Relaxed structures from a DFT study of the asymmetric 90° grain boundary (1 0 0)/(0 1 0) in δ-Ni2Si

They can include metastable forms and reference structures, such as a clean host or a free molecule. Learned potentials proposed many of the starting structures, and made any amorphous part.

A form of the boundary (188 Ni and 94 Si atoms), relaxed in r2SCAN:
282
Lattice="7.0088 0 0.0019 0 14.7926 -0.0022 0.5942 -1.4646 29.5184" pbc="T T T"
Ni 5.546 0.915 0.226
Ni 5.558 4.656 0.215
Ni 5.587 8.3 0.23
Ni 5.558 12.016 0.266
Ni 3.063 12.004 0.74
Ni 3.088 8.337 0.784
Ni 3.076 0.906 0.858
Ni 3.08 4.635 0.886
Si 0.801 0.921 1.009
Si 0.795 4.637 0.992
Si 0.811 12.014 0.994
Si 0.826 8.316 1.074
Si 4.309 10.181 1.385
Si 4.298 13.832 1.397
Si 4.286 2.763 1.517
Si 4.308 6.501 1.469
Ni 6.572 2.778 1.576
Ni 6.59 10.152 1.629
Ni 6.576 13.883 1.63
Ni 6.582 6.473 1.676
Ni 2.036 2.757 2.196
Ni 2.09 6.531 2.243
Ni 2.099 13.817 2.247
Ni 2.126 10.172 2.258
Ni 4.875 0.853 2.707
Ni 4.962 4.637 2.694
Ni 4.858 8.379 2.715
Ni 4.76 12.012 2.756
Ni 0.404 4.593 3.234
Ni 0.305 12.04 3.171
Ni 0.356 0.929 3.257
Ni 0.39 8.31 3.315
Si 2.702 4.62 3.447
Si 2.641 0.912 3.512
Si 2.652 8.327 3.653
Si 2.578 12.025 3.695
Si 6.175 2.775 3.843
Si 6.095 10.195 3.882
Si 6.077 13.875 3.913
Si 6.212 6.417 3.966
Ni 3.935 2.787 4.063
Ni 3.954 6.434 4.14
Ni 3.851 10.175 4.305
Ni 3.829 13.885 4.297
Ni 1.405 2.786 4.592
Ni 1.447 6.364 4.645
Ni 1.258 10.3 4.598
Ni 1.251 13.81 4.607
Ni 5.619 8.318 5.144
Ni 5.495 1.008 5.166
Ni 5.469 4.506 5.22
Ni 5.633 12.013 5.241
Ni 3.039 1.224 5.717
Ni 2.97 4.472 5.701
Si 0.89 8.241 5.844
Ni 3.354 8.167 5.832
Si 0.664 1.117 5.923
Si 0.665 4.445 5.968
Ni 3.153 12.057 5.964
Si 0.818 12.088 6.274
Ni 6.636 6.398 6.392
Si 4.324 6.204 6.497
Ni 6.686 10.091 6.54
Si 4.457 10.218 6.523
Ni 6.569 14.017 6.528
Si 4.337 14.191 6.515
Ni 2.126 9.939 6.758
Ni 2.078 14.111 6.799
Si 4.251 2.834 6.863
Ni 2.056 6.496 7.062
Ni 1.711 2.787 7.33
Ni 5.985 1.454 7.831
Ni 6.134 4.026 7.762
Ni 3.483 4.676 8.09
Ni 3.438 0.966 8.165
Ni 0.693 8.363 8.197
Si 1.133 0.665 8.324
Si 3.056 8.148 8.264
Ni 5.24 8.91 8.306
Si 1.151 4.955 8.371
Ni 5.768 11.435 8.402
Si 3.079 12.873 8.374
Ni 5.498 6.383 8.47
Si 0.971 10.69 8.471
Ni 3.399 10.7 8.532
Ni 0.696 13.093 8.49
Ni 5.166 13.889 8.623
Ni 4.483 2.924 9.569
Si 6.762 2.683 9.771
Ni 1.748 6.758 9.838
Si 6.553 7.62 10.043
Ni 6.875 0.21 10.11
Si 4.536 0.678 10.109
Ni 1.941 1.93 10.091
Si 4.448 5.273 10.092
Ni 2.426 14.249 10.121
Ni 6.777 4.963 10.156
Ni 4.218 7.628 10.213
Ni 2.285 9.276 10.208
Ni 6.86 9.891 10.238
Ni 2.319 4.392 10.289
Si 4.621 10.058 10.259
Ni 1.716 11.776 10.341
Ni 4.211 12.297 10.277
Si 6.455 12.662 10.255
Ni 5.763 1.635 11.832
Si 3.118 2.996 11.841
Si 1.059 0.817 11.922
Ni 0.706 3.286 11.881
Ni 5.186 4.034 11.936
Si 1.099 5.644 11.9
Ni 0.747 8.131 11.942
Ni 5.223 13.896 11.924
Ni 3.334 0.759 12.046
Ni 3.365 5.969 11.977
Ni 5.854 6.466 11.969
Si 2.982 13.027 12.032
Ni 0.717 13.337 12.025
Si 3.043 8.199 12.061
Ni 5.326 8.926 12.119
Si 1.101 10.407 12.081
Ni 3.383 10.717 12.089
Ni 5.927 11.38 12.093
Ni 2.404 4.379 13.664
Ni 6.865 0.2 13.763
Si 4.595 0.275 13.833
Ni 1.746 1.931 13.817
Ni 4.231 2.533 13.769
Si 6.506 2.761 13.752
Ni 6.913 5.038 13.774
Si 4.621 5.278 13.767
Ni 1.758 6.864 13.847
Si 6.541 7.665 13.847
Ni 4.234 12.432 13.849
Ni 2.299 -0.551 13.901
Ni 4.243 7.543 13.905
Ni 2.358 9.334 13.937
Ni 6.886 9.918 13.936
Si 4.615 10.151 13.935
Ni 1.704 11.788 13.853
Si 6.521 12.713 13.862
Si 2.996 3.173 15.583
Ni 0.725 3.405 15.582
Ni 5.253 3.99 15.581
Ni 3.368 5.781 15.613
Ni 5.312 13.874 15.617
Si 1.09 0.611 15.656
Ni 3.377 0.891 15.669
Ni 5.907 1.535 15.665
Si 1.07 5.658 15.671
Ni 5.853 6.46 15.671
Ni 0.698 8.285 15.744
Ni 3.38 10.791 15.749
Ni 5.865 11.393 15.701
Si 3.016 13.049 15.685
Si 2.99 8.046 15.751
Si 1.105 10.563 15.766
Ni 0.746 13.124 15.755
Ni 5.207 8.945 15.855
Ni 1.684 1.944 17.425
Ni 4.228 2.606 17.43
Si 6.51 2.917 17.437
Ni 2.285 4.398 17.399
Ni 6.894 -0.013 17.493
Si 4.629 0.297 17.486
Si 4.568 5.125 17.457
Ni 1.757 6.858 17.549
Ni 4.246 7.354 17.541
Ni 4.277 12.565 17.472
Ni 2.388 -0.573 17.594
Ni 6.864 5.192 17.576
Si 6.512 7.68 17.618
Ni 2.425 9.29 17.583
Ni 6.905 10.038 17.638
Si 6.552 12.507 17.596
Si 4.493 10.327 17.677
Ni 1.848 11.689 17.686
Ni 3.4 1.027 19.241
Ni 5.895 1.548 19.177
Ni 5.292 8.932 19.229
Si 1.156 0.662 19.263
Si 2.99 3.265 19.259
Ni 0.751 3.433 19.28
Ni 5.326 4.047 19.31
Ni 3.393 5.695 19.305
Ni 5.185 -0.925 19.397
Si 3.163 8.051 19.426
Ni 0.834 8.36 19.362
Ni 5.67 11.394 19.427
Si 3.075 12.645 19.409
Ni 0.736 13.114 19.408
Si 1.058 5.704 19.476
Ni 5.864 6.565 19.68
Si 0.849 10.64 19.747
Ni 3.128 10.399 19.949
Ni 2.445 -0.565 20.895
Ni 6.915 0.231 21.028
Ni 4.213 2.624 20.986
Si 6.64 2.633 21.047
Ni 2.113 6.941 21.048
Si 4.532 0.451 21.144
Ni 1.843 1.889 21.117
Si 6.46 8.368 21.147
Ni 2.371 4.414 21.212
Si 6.479 12.658 21.194
Ni 6.918 4.96 21.321
Si 4.555 5.176 21.254
Ni 4.128 8.648 21.428
Ni 4.173 12.357 21.353
Ni 1.626 11.869 21.687
Ni 1.477 9.298 21.756
Ni 5.9 10.536 22.188
Ni 5.555 6.827 22.457
Ni 5.533 -0.787 22.719
Si 3.36 10.489 22.655
Ni 5.485 3.384 22.76
Si 3.274 -0.867 23.004
Ni 1.042 -0.693 22.99
Si 3.154 3.106 22.995
Ni 0.925 3.232 22.978
Si 3.288 7.12 23.021
Ni 0.975 6.926 23.126
Si 6.793 1.236 23.244
Si 6.946 8.878 23.55
Ni 4.458 1.267 23.554
Si 6.947 12.206 23.595
Si 6.721 5.083 23.675
Ni 4.257 5.156 23.687
Ni 4.641 8.852 23.817
Ni 4.572 12.1 23.801
Ni 1.978 1.31 24.277
Ni 2.142 8.818 24.298
Ni 1.992 5.006 24.374
Ni 2.116 12.316 24.352
Ni 6.36 -0.486 24.911
Ni 6.353 3.024 24.92
Ni 6.165 6.959 24.873
Ni 6.206 10.537 24.926
Ni 3.782 -0.562 25.221
Ni 3.76 3.148 25.213
Ni 3.657 6.89 25.378
Ni 3.676 10.536 25.455
Si 1.535 -0.551 25.605
Si 1.516 3.129 25.636
Si 1.399 6.906 25.552
Si 1.436 10.548 25.675
Si 5.033 1.298 25.823
Si 4.959 4.996 25.865
Si 4.97 12.412 26.006
Si 4.909 8.703 26.071
Ni 7.221 5.013 26.203
Ni 7.306 1.283 26.348
Ni 7.207 8.731 26.284
Ni 7.255 12.395 26.261
Ni 2.851 1.312 26.762
Ni 2.753 4.945 26.803
Ni 2.649 8.686 26.824
Ni 2.736 12.47 26.811
Ni 5.512 -0.493 27.272
Ni 5.485 3.151 27.26
Ni 5.521 6.793 27.275
Ni 5.575 10.567 27.322
Ni 1.029 6.85 27.842
Ni 1.035 -0.559 27.888
Ni 1.022 3.172 27.889
Ni 1.039 10.545 27.942
Si 3.303 6.823 28.049
Si 3.325 10.561 28.001
Si 3.313 -0.509 28.121
Si 3.302 3.142 28.133
Si 6.785 5.007 28.444
Si 6.8 1.309 28.524
Si 6.816 8.687 28.526
Si 6.81 12.402 28.509
Ni 4.531 8.689 28.632
Ni 4.523 4.987 28.734
Ni 4.536 12.417 28.66
Ni 4.548 1.319 28.778
Ni 2.053 1.307 29.252
Ni 2.024 5.024 29.288
Ni 2.054 8.668 29.303
Ni 2.065 12.408 29.292
